Relaxed crystal structures

MnMoO4 (I41md), relaxed in r2SCAN:
{"group": "I4_1md", "cell": {"a": 6.475, "c": 6.139}, "sites": [["Mn", "4a", 0, 0, 0], ["Mo", "4a", 0, 0, 0.5118], ["O", "8b", 0, 0.3024, 0.9994], ["O", "8b", 0, 0.2988, 0.5146]]}

Mn2MoO5 (I41/amd), relaxed in r2SCAN:
{"group": "I4_1/amd", "origin": 2, "cell": {"a": 5.869, "c": 12.79}, "sites": [["Mo", "4a", 0, 0.75, 0.125], ["Mn", "8d", 0, 0, 0.5], ["O", "4b", 0, 0.25, 0.375], ["O", "16h", 0, 0.4961, 0.2005]]}

TaMoO4 (I41md), relaxed in r2SCAN:
{"group": "I4_1md", "cell": {"a": 6.76, "c": 6.227}, "sites": [["Mo", "4a", 0, 0, 0], ["Ta", "4a", 0, 0, 0.5089], ["O", "8b", 0, 0.3043, 0.9836], ["O", "8b", 0, 0.301, 0.5124]]}

PaMoO4 (I41md), relaxed in r2SCAN:
{"group": "I4_1md", "cell": {"a": 7.046, "c": 6.638}, "sites": [["Pa", "4a", 0, 0, 0], ["Mo", "4a", 0, 0, 0.4903], ["O", "8b", 0, 0.3018, 0.5002], ["O", "8b", 0, 0.3097, 0.9867]]}
